Relaxed structures: PtS2 on MoTeS

In the stack, the two sheets are strained by up to about 3% to share a cell.

The stack (Mo13Pt12S37Te13), relaxed in r2SCAN+rVV10:
75
Lattice="12.1534 0 0 -6.0767 10.5251 0 0 0 23.1642" pbc="T T F"
Te 7.012 0.27 7.007
Te 3.74 1.079 7.007
Te 0.468 1.888 7.006
Te 9.349 2.699 7.007
Te 6.077 3.508 7.007
Te 2.805 4.318 7.007
Te -0.467 5.127 7.007
Te 8.414 5.937 7.007
Te 5.142 6.747 7.006
Te 1.87 7.557 7.007
Te -1.403 8.366 7.007
Te -4.675 9.176 7.006
Te 4.208 9.986 7.006
Mo -0.001 0 8.888
Mo 8.881 0.81 8.89
Mo 5.61 1.62 8.891
Mo 2.336 2.429 8.89
Mo -0.936 3.239 8.89
Mo 7.946 4.048 8.891
Mo 4.675 4.856 8.89
Mo 1.402 5.667 8.89
Mo -1.869 6.478 8.89
Mo 7.012 7.286 8.888
Mo 3.74 8.095 8.889
Mo 0.469 8.906 8.89
Mo -2.803 9.717 8.889
S 0.461 1.889 10.348
S 5.146 6.744 10.348
S -4.674 9.179 10.34
S 4.206 9.979 10.346
S 7.011 0.269 10.357
S 3.736 1.084 10.351
S 9.348 2.697 10.355
S 6.078 3.509 10.358
S 2.803 4.318 10.357
S -0.467 5.129 10.358
S 8.419 5.939 10.352
S 1.87 7.553 10.357
S -1.4 8.369 10.354
S 4.364 0.166 13.664
S 10.438 0.176 13.669
S 1.33 1.924 13.666
S 7.399 1.925 13.659
S -1.714 3.68 13.66
S 4.362 3.679 13.66
S 1.323 5.433 13.66
S 7.395 5.429 13.664
S -1.717 7.181 13.661
S 4.356 7.189 13.666
S -4.755 8.939 13.674
S 1.321 8.944 13.66
Pt 0.31 0.171 14.92
Pt 6.388 0.17 14.918
Pt 3.349 1.925 14.918
Pt 9.425 1.926 14.918
Pt 0.31 3.679 14.916
Pt 6.386 3.678 14.918
Pt -2.728 5.432 14.918
Pt 3.348 5.432 14.918
Pt 0.31 7.187 14.916
Pt 6.386 7.187 14.919
Pt -2.727 8.94 14.918
Pt 3.347 8.941 14.918
S 2.336 0.17 16.173
S 8.412 0.171 16.173
S -0.703 1.925 16.174
S 5.375 1.924 16.175
S 2.336 3.678 16.174
S 8.411 3.678 16.175
S -0.703 5.432 16.172
S 5.373 5.432 16.173
S -3.742 7.186 16.174
S 2.336 7.187 16.174
S -0.702 8.941 16.174
S 5.374 8.941 16.174
